Crystal record: ScNb2Al4 (I4/mmm)

This crystal was derived from ScW2Al4 (I4/mmm; itself a constructed crystal) by replacing W by Nb.

How was it computed?
r2SCAN: meta-GGA DFT (our DFT code), gave the structure
HSE06: hybrid DFT (our DFT code), relaxed for itself

Computing times, on virtual CPUs of a shared AMD EPYC server
Method | k-points | One run
r2SCAN (our DFT code) | 8×8×8 | 32 s on 1 CPU
MS2 (VASP) | 8×8×8 | not given
HSE06 (our DFT code) | 7×7×7 | 33 s on 4 CPUs
PBEsol+DMFT (w2dynamics) | 8×8×8 | not given
One run is the wall time to compute the 7-atom cell from scratch, at fixed geometry with those k-points, plus any analysis of its bands, orbitals and charges, which differs between methods. DMFT's k-points and times are for primitive cells, which can have fewer atoms, and one run covers its bands and all the iterations of its loop.

The resistivity is only the part that phonons cause in a perfect, ordered crystal, by the Boltzmann equation with harmonic phonons and no thermal expansion. In tests, half of 74 compounds measured 1.1 to 2 times r2SCAN's value, or 1.2 to 2.1 times PBEsol's, in part from their defects. A quarter measured more, carbides often several times as much, and a few about a third less than was computed. The mean over directions is the inverse of the mean conductivity, and is near a polycrystal's value. HSE06 tends to make a metal's bands too wide and its moments too large, so a GGA is often nearer to measurement.

Where are the atoms?
The crystal is tetragonal (I4/mmm). Its primitive cell in extended XYZ format, in Å:
7
Lattice="-3.3841 3.3841 2.7209 3.3841 -3.3841 2.7209 3.3841 3.3841 -2.7209" pbc="T T T"
Al 2.053 2.053 0
Al 1.332 1.332 2.721
Al 1.332 -1.332 2.721
Al -1.332 1.332 2.721
Sc 0 0 0
Nb 0 3.384 1.36
Nb 3.384 0 1.36

What does the calculation predict?
Property | Method and value
Formation energy (eV/atom) | r2SCAN gives −0.449, HSE06 gives −0.482
Volume per atom (Å³) | r2SCAN gives 17.81, HSE06 gives 17.73
Resistivity from phonons at 300 K (mean over directions), in μΩ cm | r2SCAN gives 22.5

It has no band gap in r2SCAN, and the states at the Fermi level are mainly Nb d, Al p and Sc d. It has none in HSE06 either. Dynamical mean-field theory (PBEsol+DMFT in w2dynamics; U = 3 eV and J = 0.48 eV on Nb d) describes the paramagnet at 600 K. Such results depend on U and J. The paramagnet is a Fermi liquid. It has a mass enhancement of 1.1 and no large unscreened d moment.

What is known of its stability?
At 0 K, r2SCAN finds no imaginary vibration in a supercell of 56 atoms, though the machine-learned potential SevenNet-0 finds it unstable, with imaginary vibration in a supercell of 56 atoms (down to 53i cm⁻¹).